Relaxed structures from a DFT study of the reaction O-Ru(C5H5)* + H2 → O-RuH* + CpH (co-reactant's ligand exchange; following O-H* + RuCp2 → O-Ru(C5H5)* + CpH; the grafted Ru is bonded to one O and one OH of the surface) on α-cristobalite SiO2(101) with 4.9 single silanols per nm²

They can include metastable forms and reference structures, such as a clean host or a free molecule. Learned potentials proposed many of the starting structures, and made any amorphous part.

A slab (H16O64RuSi32), relaxed in r2SCAN+rVV10 with the first 40 atoms held:
113
Lattice="12.8567 0 0 -2.0524 12.6918 0 0 0 25" pbc="T T F"
H 7.08 2.814 6
H 3.353 5.987 6
H -0.375 9.16 6
H 8.755 12.333 6
H 1.73 0.184 6.474
H 10.859 3.357 6.474
H 7.132 6.53 6.474
H 3.405 9.703 6.474
O 5.86 1.102 7.332
O 2.133 4.275 7.332
O 11.262 7.448 7.332
O 7.535 10.621 7.332
Si 6.589 2.542 7.355
Si 2.862 5.715 7.355
Si -0.866 8.888 7.355
Si 8.264 12.061 7.355
Si 2.254 0.295 7.843
O 9.267 0.518 7.774
Si 11.383 3.467 7.843
O 5.539 3.691 7.774
Si 7.656 6.64 7.843
O 1.812 6.864 7.774
Si 3.929 9.813 7.843
O 10.941 10.037 7.774
O 0 2.816 7.898
O 9.129 5.989 7.898
O 5.402 9.162 7.898
O 1.675 12.335 7.898
Si 5.232 0.017 8.345
O 2.383 1.84 8.29
Si 1.505 3.19 8.345
O 11.512 5.013 8.29
Si 10.634 6.363 8.345
O 7.785 8.186 8.29
Si 6.907 9.536 8.345
O 4.058 11.358 8.29
O 7.806 2.577 8.414
O 4.078 5.75 8.414
O 0.351 8.923 8.414
O 9.481 12.096 8.414
Si 9.102 1.718 8.849
O 10.408 2.67 8.867
Si 5.379 4.893 8.853
O 6.682 5.848 8.864
Si 1.65 8.068 8.858
O 2.957 9.016 8.86
Si 10.781 11.235 8.855
O -0.78 12.2 8.863
O 5.255 0.714 9.789
O 10.665 6.998 9.825
O 6.902 10.184 9.828
O 1.525 3.782 9.853
O 8.889 1.135 10.344
O 10.589 10.649 10.346
O 5.202 4.324 10.357
O 1.462 7.51 10.361
O 1.78 11.651 11.116
Si 4.558 0.387 11.199
O 9.261 5.296 11.241
O 0.053 2.177 11.338
Si 0.881 3.568 11.314
Si 10.012 6.732 11.27
O 5.55 8.456 11.255
Si 6.295 9.89 11.29
O 3.543 1.591 11.573
O 8.973 7.915 11.619
O -0.089 4.808 11.654
O 5.24 11.045 11.717
Si 9.39 1.316 11.87
Si 5.696 4.507 11.889
Si 1.958 7.755 11.89
Si -1.736 10.824 11.871
O 10.846 0.657 12.079
O 7.174 3.906 12.119
O 3.42 7.096 12.103
O -0.259 10.243 12.064
O 5.78 0.442 12.277
O 9.536 2.871 12.272
O 5.778 6.057 12.319
O 2.101 9.305 12.273
O -1.677 12.395 12.264
Si 12.381 1.059 12.378
Si 8.723 4.265 12.375
O 11.171 6.77 12.396
Si 4.961 7.45 12.392
O 7.487 9.947 12.378
Si 1.276 10.714 12.39
O 2.039 3.532 12.455
Si 3.393 2.697 12.738
Si 5.012 12.261 12.745
O 8.344 0.54 12.841
O 4.665 3.677 12.826
Si -0.341 5.958 12.772
O 0.916 6.961 12.85
Si 8.787 9.061 12.753
O 10.082 10.023 12.828
O 1.513 11.494 13.732
O 8.944 4.937 13.842
O 5.137 8.154 13.849
O -0.258 1.723 13.862
O 3.263 1.951 14.212
H 9.851 4.92 14.176
O -0.701 5.274 14.208
H 6.033 8.175 14.207
O 8.419 8.375 14.182
O 4.581 11.728 14.249
Ru 4.758 0.346 14.448
H 8.811 7.52 14.384
H 4.42 10.782 14.372
H 2.388 1.653 14.489
H -0.136 4.563 14.52
H 12.277 1.211 14.608
H 4.226 0.141 15.906

A slab (H16O64RuSi32, net moment 2 μB), relaxed in r2SCAN+rVV10 with the first 40 atoms held:
113
Lattice="12.8567 0 0 -2.0524 12.6918 0 0 0 25" pbc="T T F"
H 7.08 2.814 6
H 3.353 5.987 6
H -0.375 9.16 6
H 8.755 12.333 6
H 1.73 0.184 6.474
H 10.859 3.357 6.474
H 7.132 6.53 6.474
H 3.405 9.703 6.474
O 5.86 1.102 7.332
O 2.133 4.275 7.332
O 11.262 7.448 7.332
O 7.535 10.621 7.332
Si 6.589 2.542 7.355
Si 2.862 5.715 7.355
Si -0.866 8.888 7.355
Si 8.264 12.061 7.355
Si 2.254 0.295 7.843
O 9.267 0.518 7.774
Si 11.383 3.467 7.843
O 5.539 3.691 7.774
Si 7.656 6.64 7.843
O 1.812 6.864 7.774
Si 3.929 9.813 7.843
O 10.941 10.037 7.774
O 0 2.816 7.898
O 9.129 5.989 7.898
O 5.402 9.162 7.898
O 1.675 12.335 7.898
Si 5.232 0.017 8.345
O 2.383 1.84 8.29
Si 1.505 3.19 8.345
O 11.512 5.013 8.29
Si 10.634 6.363 8.345
O 7.785 8.186 8.29
Si 6.907 9.536 8.345
O 4.058 11.358 8.29
O 7.806 2.577 8.414
O 4.078 5.75 8.414
O 0.351 8.923 8.414
O 9.481 12.096 8.414
Si 5.382 4.897 8.843
Si 1.648 8.059 8.846
Si 9.107 1.719 8.851
O 10.409 2.675 8.864
O 6.681 5.852 8.862
O 2.948 9.018 8.862
Si 10.782 11.235 8.856
O -0.78 12.202 8.861
O 5.231 0.649 9.843
O 1.499 3.819 9.832
O 10.662 7.033 9.81
O 6.901 10.198 9.816
O 8.924 1.15 10.35
O 5.22 4.314 10.34
O 1.453 7.39 10.301
O 10.625 10.644 10.351
O 9.225 5.39 11.235
Si 4.542 0.442 11.288
Si 0.83 3.646 11.282
Si 9.984 6.82 11.251
O 5.417 8.624 11.287
Si 6.237 10.018 11.276
O 1.655 11.754 11.271
O 0.051 2.232 11.357
O 3.605 1.738 11.627
O -0.179 4.859 11.605
O 8.955 8.018 11.571
O 5.249 11.257 11.601
Si 5.737 4.617 11.845
Si 1.96 7.673 11.814
Si 9.393 1.39 11.881
Si 11.099 10.853 11.892
O 2.087 9.253 12.025
O 10.847 0.736 12.149
O 7.181 3.967 12.133
O 5.863 6.189 12.145
O 3.422 7.038 12.069
O 9.561 2.961 12.216
O -0.297 10.245 12.178
O -1.681 12.433 12.234
Si 12.398 1.106 12.401
O 2.022 3.715 12.386
Si 8.732 4.337 12.368
O 11.145 6.863 12.379
Si 4.94 7.505 12.361
O 7.424 10.021 12.373
Si 1.278 10.605 12.388
O 5.663 0.427 12.474
Si 3.392 2.93 12.699
Si -0.394 6.005 12.738
Si 8.726 9.132 12.732
O 8.294 0.693 12.838
O 4.66 3.896 12.82
O 0.906 6.957 12.818
O 10.018 10.101 12.834
Si 5.016 12.331 12.798
O 8.964 4.998 13.837
O -0.158 1.752 13.88
O 5.059 8.067 13.872
O 1.753 11.03 13.857
O 8.366 8.407 14.141
O 3.167 2.315 14.235
H 9.873 4.984 14.167
O -0.769 5.319 14.169
H 5.936 8.286 14.207
Ru 3.65 0.223 14.277
H 8.73 7.531 14.309
O 4.901 11.646 14.252
H 4.106 11.119 14.411
H 2.241 2.328 14.512
H -0.209 4.613 14.501
H 12.632 1.139 14.619
H 2.389 0.048 15.212

A slab (H16O64RuSi32, net moment 2 μB), relaxed in r2SCAN+rVV10 with the first 40 atoms held:
113
Lattice="12.8567 0 0 -2.0524 12.6918 0 0 0 25" pbc="T T F"
H 7.08 2.814 6
H 3.353 5.987 6
H -0.375 9.16 6
H 8.755 12.333 6
H 1.73 0.184 6.474
H 10.859 3.357 6.474
H 7.132 6.53 6.474
H 3.405 9.703 6.474
O 5.86 1.102 7.332
O 2.133 4.275 7.332
O 11.262 7.448 7.332
O 7.535 10.621 7.332
Si 6.589 2.542 7.355
Si 2.862 5.715 7.355
Si -0.866 8.888 7.355
Si 8.264 12.061 7.355
Si 2.254 0.295 7.843
O 9.267 0.518 7.774
Si 11.383 3.467 7.843
O 5.539 3.691 7.774
Si 7.656 6.64 7.843
O 1.812 6.864 7.774
Si 3.929 9.813 7.843
O 10.941 10.037 7.774
O 0 2.816 7.898
O 9.129 5.989 7.898
O 5.402 9.162 7.898
O 1.675 12.335 7.898
Si 5.232 0.017 8.345
O 2.383 1.84 8.29
Si 1.505 3.19 8.345
O 11.512 5.013 8.29
Si 10.634 6.363 8.345
O 7.785 8.186 8.29
Si 6.907 9.536 8.345
O 4.058 11.358 8.29
O 7.806 2.577 8.414
O 4.078 5.75 8.414
O 0.351 8.923 8.414
O 9.481 12.096 8.414
Si 5.382 4.897 8.842
Si 1.648 8.059 8.847
Si 9.107 1.719 8.851
O 10.409 2.675 8.863
O 6.681 5.851 8.862
O 2.948 9.018 8.862
Si 10.782 11.235 8.857
O -0.78 12.202 8.861
O 5.23 0.648 9.844
O 1.502 3.817 9.832
O 10.663 7.032 9.81
O 6.901 10.198 9.816
O 8.922 1.151 10.35
O 5.22 4.314 10.339
O 1.453 7.388 10.301
O 10.624 10.645 10.352
O 9.228 5.387 11.235
Si 4.541 0.439 11.29
Si 0.831 3.642 11.282
Si 9.986 6.817 11.252
O 5.416 8.623 11.284
Si 6.237 10.016 11.275
O 1.656 11.751 11.27
O 0.051 2.228 11.354
O 3.606 1.736 11.631
O -0.178 4.854 11.603
O 8.956 8.014 11.573
O 5.25 11.255 11.601
Si 5.738 4.617 11.843
Si 1.959 7.67 11.814
Si 9.392 1.388 11.881
Si 11.099 10.851 11.893
O 2.085 9.25 12.026
O 10.846 0.733 12.144
O 7.181 3.967 12.13
O 5.864 6.189 12.144
O 3.422 7.036 12.068
O 9.561 2.959 12.219
O -0.298 10.244 12.178
O -1.682 12.431 12.239
Si 12.397 1.105 12.4
O 2.021 3.71 12.389
Si 8.732 4.335 12.368
O 11.147 6.86 12.379
Si 4.94 7.504 12.359
O 7.424 10.017 12.372
Si 1.277 10.602 12.389
O 5.663 0.423 12.475
Si 3.393 2.929 12.702
Si -0.393 5.999 12.737
Si 8.726 9.13 12.733
O 8.294 0.691 12.838
O 4.66 3.897 12.818
O 0.906 6.951 12.817
O 10.017 10.099 12.834
Si 5.016 12.328 12.799
O 8.962 4.999 13.836
O -0.167 1.757 13.877
O 5.059 8.068 13.869
O 1.752 11.027 13.858
O 8.366 8.404 14.142
O 3.178 2.318 14.241
H 9.87 4.984 14.168
O -0.767 5.307 14.166
H 5.937 8.286 14.204
Ru 3.646 0.223 14.271
H 8.727 7.528 14.309
O 4.905 11.642 14.252
H 4.114 11.11 14.412
H 2.258 2.344 14.533
H -0.23 4.572 14.472
H 12.631 1.145 14.617
H 2.382 0.049 15.202

A slab (H16O64RuSi32), relaxed in r2SCAN+rVV10 with the first 40 atoms held:
113
Lattice="12.8567 0 0 -2.0524 12.6918 0 0 0 25" pbc="T T F"
H 7.08 2.814 6
H 3.353 5.987 6
H -0.375 9.16 6
H 8.755 12.333 6
H 1.73 0.184 6.474
H 10.859 3.357 6.474
H 7.132 6.53 6.474
H 3.405 9.703 6.474
O 5.86 1.102 7.332
O 2.133 4.275 7.332
O 11.262 7.448 7.332
O 7.535 10.621 7.332
Si 6.589 2.542 7.355
Si 2.862 5.715 7.355
Si -0.866 8.888 7.355
Si 8.264 12.061 7.355
Si 2.254 0.294 7.843
O 9.266 0.518 7.774
Si 11.383 3.467 7.843
O 5.539 3.691 7.774
Si 7.656 6.64 7.843
O 1.812 6.864 7.774
Si 3.929 9.813 7.843
O 10.942 10.037 7.774
O 0 2.816 7.898
O 9.129 5.989 7.898
O 5.402 9.162 7.898
O 1.675 12.335 7.898
Si 5.232 0.017 8.345
O 2.383 1.84 8.29
Si 1.505 3.19 8.345
O 11.512 5.013 8.29
Si 10.634 6.363 8.345
O 7.785 8.186 8.29
Si 6.907 9.536 8.345
O 4.058 11.358 8.29
O 7.806 2.577 8.414
O 4.078 5.75 8.414
O 0.351 8.923 8.414
O 9.48 12.096 8.414
Si 9.107 1.719 8.855
O 10.408 2.675 8.865
Si 5.378 4.894 8.857
O 6.681 5.849 8.863
Si 1.65 8.066 8.856
O 2.954 9.02 8.863
Si 10.776 11.237 8.851
O -0.774 12.189 8.866
O 5.221 0.643 9.828
O 1.537 3.834 9.823
O 10.659 7.007 9.822
O 6.946 10.189 9.818
O 10.54 10.657 10.337
O 8.929 1.148 10.362
O 5.201 4.349 10.37
O 1.461 7.499 10.357
O 0.131 2.148 11.245
O 9.226 5.326 11.236
O 5.483 8.51 11.2
Si 4.6 0.431 11.3
Si 0.883 3.582 11.272
Si 9.998 6.75 11.265
Si 6.279 9.918 11.251
O 1.787 11.705 11.381
O 3.61 1.653 11.643
O -0.155 4.774 11.606
O 8.968 7.946 11.607
O 5.255 11.122 11.6
Si 9.441 1.354 11.888
Si 5.676 4.558 11.907
Si 1.933 7.71 11.894
Si 11.068 10.837 11.858
O -0.325 10.191 12.004
O 10.914 0.758 12.12
O 3.414 7.105 12.124
O 7.148 3.948 12.15
O -1.642 12.397 12.245
O 5.856 0.513 12.329
O 9.513 2.913 12.284
O 5.792 6.124 12.302
O 2.05 9.265 12.296
Si 12.469 1.1 12.376
O 2.039 3.625 12.401
Si 8.699 4.304 12.387
O 11.16 6.774 12.389
Si 4.952 7.5 12.36
O 7.425 9.939 12.389
Si 1.174 10.626 12.444
Si -0.379 5.906 12.747
Si 5.066 12.295 12.687
Si 3.361 2.776 12.789
O 0.897 6.894 12.835
Si 8.749 9.075 12.751
O 10.022 10.066 12.829
O 8.423 0.524 12.85
O 4.629 3.78 12.86
O -0.157 1.763 13.844
O 8.939 4.996 13.843
O 5.174 8.269 13.793
O 1.203 11.205 13.937
H 5.037 10.551 14.111
O 4.749 11.482 14.132
H 0.743 1.701 14.195
O 3.007 2.081 14.21
H 9.845 4.952 14.178
O -0.743 5.196 14.167
H 6.055 8.161 14.179
O 8.385 8.366 14.17
H -0.314 4.359 14.374
H 8.773 7.503 14.352
H 3.573 1.35 14.514
Ru 2.822 11.547 14.901
H 5.007 0.406 14.977

A slab (H16O64RuSi32), relaxed in r2SCAN+rVV10 with the first 40 atoms held:
113
Lattice="12.8567 0 0 -2.0524 12.6918 0 0 0 25" pbc="T T F"
H 7.08 2.814 6
H 3.353 5.987 6
H -0.375 9.16 6
H 8.755 12.333 6
H 1.73 0.184 6.474
H 10.859 3.357 6.474
H 7.132 6.53 6.474
H 3.405 9.703 6.474
O 5.86 1.102 7.332
O 2.133 4.275 7.332
O 11.262 7.448 7.332
O 7.535 10.621 7.332
Si 6.589 2.542 7.355
Si 2.862 5.715 7.355
Si -0.866 8.888 7.355
Si 8.264 12.061 7.355
Si 2.254 0.294 7.843
O 9.266 0.518 7.774
Si 11.383 3.467 7.843
O 5.539 3.691 7.774
Si 7.656 6.64 7.843
O 1.812 6.864 7.774
Si 3.929 9.813 7.843
O 10.942 10.037 7.774
O 0 2.816 7.898
O 9.129 5.989 7.898
O 5.402 9.162 7.898
O 1.675 12.335 7.898
Si 5.232 0.017 8.345
O 2.383 1.84 8.29
Si 1.505 3.19 8.345
O 11.512 5.013 8.29
Si 10.634 6.363 8.345
O 7.785 8.186 8.29
Si 6.907 9.536 8.345
O 4.058 11.358 8.29
O 7.806 2.577 8.414
O 4.078 5.75 8.414
O 0.351 8.923 8.414
O 9.48 12.096 8.414
Si 9.108 1.721 8.85
Si 10.772 11.236 8.849
O 10.408 2.677 8.864
Si 5.378 4.893 8.856
O 6.68 5.848 8.863
Si 1.65 8.067 8.86
O 2.955 9.019 8.862
O -0.775 12.185 8.866
O 5.247 0.621 9.842
O 1.538 3.83 9.825
O 10.664 7.01 9.82
O 6.948 10.175 9.824
O 10.491 10.655 10.326
O 8.936 1.15 10.354
O 5.196 4.333 10.362
O 1.466 7.523 10.371
O 0.14 2.126 11.24
O 9.213 5.329 11.212
O 5.481 8.503 11.221
Si 4.595 0.375 11.298
Si 0.891 3.561 11.275
Si 9.997 6.745 11.257
Si 6.283 9.907 11.259
O 1.756 11.659 11.311
O 3.613 1.604 11.645
O -0.149 4.748 11.618
O 8.967 7.939 11.604
O 5.277 11.125 11.607
Si 11.041 10.817 11.838
Si 9.449 1.371 11.875
Si 5.673 4.532 11.9
Si 1.922 7.715 11.917
O -0.357 10.148 11.919
O 10.912 0.755 12.12
O 7.152 3.932 12.135
O 3.406 7.121 12.149
O -1.65 12.373 12.235
O 9.538 2.932 12.263
O 5.776 6.099 12.293
O 5.802 0.406 12.396
Si 12.473 1.081 12.372
O 2.054 3.593 12.398
Si 8.7 4.307 12.367
O 11.155 6.751 12.384
Si 4.954 7.483 12.375
O 2.011 9.264 12.368
O 7.424 9.923 12.405
Si 1.111 10.626 12.408
Si 5.094 12.281 12.713
O 8.404 0.578 12.829
Si 3.37 2.732 12.786
Si -0.384 5.885 12.751
O 0.889 6.874 12.839
Si 8.747 9.055 12.757
O 10.016 10.05 12.834
O 4.639 3.736 12.852
O -0.148 1.741 13.839
O 8.933 5.007 13.821
O 5.201 8.216 13.819
O 1.073 11.299 13.86
H 0.751 1.669 14.193
O 3.015 2.042 14.209
H 9.836 4.953 14.165
O -0.755 5.181 14.172
H 6.087 8.097 14.188
O 8.39 8.332 14.171
H 5.306 10.611 14.189
O 4.912 11.498 14.185
H 8.763 7.457 14.33
H -0.332 4.342 14.381
H 3.512 1.256 14.486
Ru 2.83 11.317 14.71
H 4.851 0.091 15.245

A slab (H16O64RuSi32, net moment 2 μB), relaxed in r2SCAN+rVV10 with the first 40 atoms held:
113
Lattice="12.8567 0 0 -2.0524 12.6918 0 0 0 25" pbc="T T F"
H 7.08 2.814 6
H 3.353 5.987 6
H -0.375 9.16 6
H 8.755 12.333 6
H 1.73 0.184 6.474
H 10.859 3.357 6.474
H 7.132 6.53 6.474
H 3.405 9.703 6.474
O 5.86 1.102 7.332
O 2.133 4.275 7.332
O 11.262 7.448 7.332
O 7.535 10.621 7.332
Si 6.589 2.542 7.355
Si 2.862 5.715 7.355
Si -0.866 8.888 7.355
Si 8.264 12.061 7.355
Si 2.254 0.294 7.843
O 9.266 0.518 7.774
Si 11.383 3.467 7.843
O 5.539 3.691 7.774
Si 7.656 6.64 7.843
O 1.812 6.864 7.774
Si 3.929 9.813 7.843
O 10.942 10.037 7.774
O 0 2.816 7.898
O 9.129 5.989 7.898
O 5.402 9.162 7.898
O 1.675 12.335 7.898
Si 5.232 0.017 8.345
O 2.383 1.84 8.29
Si 1.505 3.19 8.345
O 11.512 5.013 8.29
Si 10.634 6.363 8.345
O 7.785 8.186 8.29
Si 6.907 9.536 8.345
O 4.058 11.358 8.29
O 7.806 2.577 8.414
O 4.078 5.75 8.414
O 0.351 8.923 8.414
O 9.48 12.096 8.414
Si 9.11 1.722 8.847
Si 10.771 11.235 8.849
O 10.408 2.679 8.864
Si 5.378 4.893 8.856
O 6.68 5.848 8.863
Si 1.65 8.066 8.859
O 2.955 9.02 8.862
O -0.775 12.184 8.866
O 1.536 3.833 9.823
O 10.667 7.015 9.817
O 6.946 10.172 9.827
O 5.249 0.606 9.852
O 8.943 1.15 10.349
O 10.479 10.656 10.324
O 5.199 4.326 10.36
O 1.467 7.513 10.367
O 0.143 2.13 11.242
O 9.2 5.347 11.205
O 5.468 8.517 11.231
Si 4.588 0.37 11.307
Si 0.891 3.567 11.273
Si 9.995 6.757 11.254
Si 6.283 9.913 11.264
O 1.727 11.67 11.331
O -0.152 4.752 11.616
O 8.97 7.954 11.599
O 5.292 11.143 11.613
O 3.627 1.616 11.653
Si 11.035 10.816 11.834
Si 9.46 1.389 11.865
Si 5.679 4.536 11.895
Si 1.922 7.714 11.913
O -0.371 10.132 11.902
O 10.916 0.762 12.124
O 7.156 3.932 12.135
O 9.556 2.952 12.238
O 3.404 7.118 12.152
O -1.647 12.373 12.225
O 5.784 6.105 12.273
O 2.009 9.266 12.347
O 5.783 0.375 12.428
Si 12.479 1.081 12.371
O 2.057 3.605 12.391
Si 8.703 4.317 12.359
O 11.151 6.754 12.383
Si 4.952 7.483 12.378
O 7.42 9.925 12.413
Si 1.087 10.615 12.416
Si -0.387 5.89 12.748
Si 5.114 12.294 12.723
O 8.397 0.621 12.82
Si 3.373 2.749 12.786
O 0.887 6.878 12.837
Si 8.747 9.06 12.76
O 10.01 10.062 12.838
O 4.643 3.75 12.854
O -0.138 1.736 13.84
O 8.941 5.008 13.816
O 5.201 8.192 13.83
O 1.021 11.235 13.886
H 0.762 1.669 14.19
O 3.006 2.069 14.212
H 9.847 4.957 14.155
O -0.761 5.186 14.17
H 6.09 8.076 14.193
O 8.394 8.33 14.171
O 4.974 11.548 14.216
H 8.776 7.46 14.332
H 5.399 10.679 14.268
H -0.327 4.355 14.388
H 3.521 1.304 14.514
Ru 2.843 11.442 14.593
H 4.876 0.206 15.187

A slab (H16O64RuSi32), relaxed in r2SCAN+rVV10 with the first 40 atoms held:
113
Lattice="12.8567 0 0 -2.0524 12.6918 0 0 0 25" pbc="T T F"
H 7.08 2.814 6
H 3.353 5.987 6
H -0.375 9.16 6
H 8.755 12.333 6
H 1.73 0.184 6.474
H 10.859 3.357 6.474
H 7.132 6.53 6.474
H 3.405 9.703 6.474
O 5.86 1.102 7.332
O 2.133 4.275 7.332
O 11.262 7.448 7.332
O 7.535 10.621 7.332
Si 6.589 2.542 7.355
Si 2.862 5.715 7.355
Si -0.866 8.888 7.355
Si 8.264 12.061 7.355
Si 2.254 0.295 7.843
O 9.267 0.518 7.774
Si 11.383 3.467 7.843
O 5.539 3.691 7.774
Si 7.656 6.64 7.843
O 1.812 6.864 7.774
Si 3.929 9.813 7.843
O 10.941 10.037 7.774
O 0 2.816 7.898
O 9.129 5.989 7.898
O 5.402 9.162 7.898
O 1.675 12.335 7.898
Si 5.232 0.017 8.345
O 2.383 1.84 8.29
Si 1.505 3.19 8.345
O 11.512 5.013 8.29
Si 10.634 6.363 8.345
O 7.785 8.186 8.29
Si 6.907 9.536 8.345
O 4.058 11.358 8.29
O 7.806 2.577 8.414
O 4.078 5.75 8.414
O 0.351 8.923 8.414
O 9.481 12.096 8.414
Si 9.108 1.721 8.848
O 10.408 2.676 8.865
Si 5.379 4.894 8.853
O 6.681 5.849 8.862
Si 1.65 8.064 8.856
O 2.953 9.021 8.862
Si 10.775 11.235 8.851
O -0.775 12.189 8.865
O 5.245 0.638 9.84
O 1.528 3.818 9.83
O 10.66 7.01 9.82
O 6.93 10.184 9.823
O 8.928 1.143 10.348
O 10.527 10.653 10.333
O 5.202 4.329 10.356
O 1.468 7.48 10.35
O 9.219 5.331 11.224
O 5.48 8.497 11.213
Si 4.555 0.39 11.277
O 0.099 2.142 11.258
Si 0.871 3.566 11.28
Si 9.996 6.752 11.261
Si 6.273 9.903 11.261
O 1.733 11.669 11.266
O 3.586 1.619 11.648
O -0.155 4.768 11.616
O 8.965 7.946 11.605
O 5.246 11.105 11.624
Si 9.432 1.362 11.872
Si 5.684 4.538 11.89
Si 1.937 7.699 11.889
Si 11.056 10.826 11.854
O -0.344 10.167 11.992
O 10.888 0.733 12.13
O 7.156 3.925 12.132
O 3.415 7.092 12.131
O -1.654 12.388 12.239
O 9.534 2.92 12.258
O 5.797 6.102 12.282
O 2.047 9.26 12.26
O 5.737 0.391 12.415
Si 12.445 1.082 12.382
O 2.03 3.592 12.408
Si 8.703 4.301 12.371
O 11.156 6.769 12.386
Si 4.956 7.476 12.372
O 7.422 9.934 12.394
Si 1.163 10.612 12.387
Si -0.381 5.907 12.75
Si 5.055 12.279 12.699
O 8.36 0.578 12.813
Si 3.363 2.758 12.789
O 4.639 3.751 12.835
O 0.896 6.891 12.83
Si 8.744 9.068 12.754
O 10.013 10.062 12.832
O 8.936 4.985 13.831
O 5.193 8.209 13.812
O 1.233 11.258 13.845
O -0.19 1.732 13.855
H 0.694 1.635 14.234
O 3.046 2.104 14.237
H 9.842 4.942 14.171
O -0.753 5.21 14.174
H 6.08 8.11 14.184
O 8.381 8.356 14.172
O 4.79 11.58 14.206
H 5.039 10.649 14.327
H -0.287 4.405 14.42
H 8.785 7.503 14.364
H 3.695 1.477 14.616
Ru 2.82 11.899 14.694
H 2.81 10.933 15.909

A slab (H16O64RuSi32, net moment 2 μB), relaxed in r2SCAN+rVV10 with the first 40 atoms held:
113
Lattice="12.8567 0 0 -2.0524 12.6918 0 0 0 25" pbc="T T F"
H 7.08 2.814 6
H 3.353 5.987 6
H -0.375 9.16 6
H 8.755 12.333 6
H 1.73 0.184 6.474
H 10.859 3.357 6.474
H 7.132 6.53 6.474
H 3.405 9.703 6.474
O 5.86 1.102 7.332
O 2.133 4.275 7.332
O 11.262 7.448 7.332
O 7.535 10.621 7.332
Si 6.589 2.542 7.355
Si 2.862 5.715 7.355
Si -0.866 8.888 7.355
Si 8.264 12.061 7.355
Si 2.254 0.295 7.843
O 9.267 0.518 7.774
Si 11.383 3.467 7.843
O 5.539 3.691 7.774
Si 7.656 6.64 7.843
O 1.812 6.864 7.774
Si 3.929 9.813 7.843
O 10.941 10.037 7.774
O 0 2.816 7.898
O 9.129 5.989 7.898
O 5.402 9.162 7.898
O 1.675 12.335 7.898
Si 5.232 0.017 8.345
O 2.383 1.84 8.29
Si 1.505 3.19 8.345
O 11.512 5.013 8.29
Si 10.634 6.363 8.345
O 7.785 8.186 8.29
Si 6.907 9.536 8.345
O 4.058 11.358 8.29
O 7.806 2.577 8.414
O 4.078 5.75 8.414
O 0.351 8.923 8.414
O 9.481 12.096 8.414
Si 9.111 1.724 8.841
Si 10.771 11.234 8.85
O 10.408 2.68 8.864
Si 5.378 4.893 8.855
O 6.68 5.848 8.863
Si 1.649 8.064 8.86
O 2.953 9.02 8.862
O -0.775 12.184 8.865
O 1.53 3.828 9.824
O 10.664 7.015 9.817
O 6.934 10.171 9.828
O 5.268 0.606 9.859
O 8.944 1.145 10.339
O 10.479 10.657 10.325
O 5.196 4.318 10.355
O 1.467 7.496 10.361
O 0.122 2.129 11.241
O 9.182 5.358 11.202
O 5.469 8.507 11.237
Si 4.565 0.352 11.288
Si 0.876 3.562 11.272
Si 9.988 6.761 11.252
Si 6.281 9.901 11.27
O 1.717 11.647 11.264
O 3.611 1.596 11.648
O -0.166 4.746 11.615
O 8.97 7.964 11.596
O 5.286 11.13 11.63
Si 11.029 10.82 11.838
Si 9.451 1.4 11.853
Si 5.671 4.526 11.892
Si 1.913 7.704 11.911
O -0.379 10.136 11.914
O 10.895 0.758 12.135
O 7.15 3.923 12.132
O 9.557 2.962 12.217
O 3.398 7.117 12.155
O -1.66 12.378 12.226
O 5.771 6.092 12.272
O 1.98 9.256 12.326
Si 12.461 1.083 12.375
O 2.047 3.595 12.386
Si 8.694 4.321 12.354
O 11.142 6.75 12.383
Si 4.946 7.476 12.389
O 7.422 9.928 12.413
Si 1.095 10.616 12.388
O 5.719 0.311 12.476
Si -0.398 5.884 12.749
Si 5.11 12.289 12.72
O 8.354 0.657 12.791
Si 3.359 2.736 12.78
O 4.637 3.728 12.843
O 0.881 6.863 12.833
Si 8.746 9.064 12.764
O 10.005 10.067 12.844
O -0.158 1.741 13.841
O 8.933 5 13.814
O 5.207 8.175 13.838
O 1.014 11.351 13.814
H 0.738 1.669 14.198
O 3 2.057 14.209
H 9.84 4.95 14.152
O -0.779 5.182 14.169
H 6.098 8.066 14.196
O 8.392 8.333 14.173
O 4.95 11.655 14.257
H -0.332 4.363 14.404
H 8.792 7.474 14.35
H 5.261 10.752 14.407
Ru 2.803 11.702 14.444
H 3.468 1.244 14.469
H 2.597 10.874 15.764
